Relaxed crystal structures

Li2Mg3Cl8 (C2/m), relaxed in r2SCAN+rVV10:
{"group": "C2/m", "cell": {"a": 11.871, "b": 7.199, "c": 6.311, "beta": 94.78}, "sites": [["Li", "4i", 0.2865, 0, 0.9455], ["Mg", "2a", 0, 0, 0], ["Mg", "4h", 0, 0.2552, 0.5], ["Cl", "4i", 0.1137, 0, 0.3458], ["Cl", "4i", 0.3825, 0, 0.6338], ["Cl", "8j", 0.1239, 0.237, 0.8474]]}
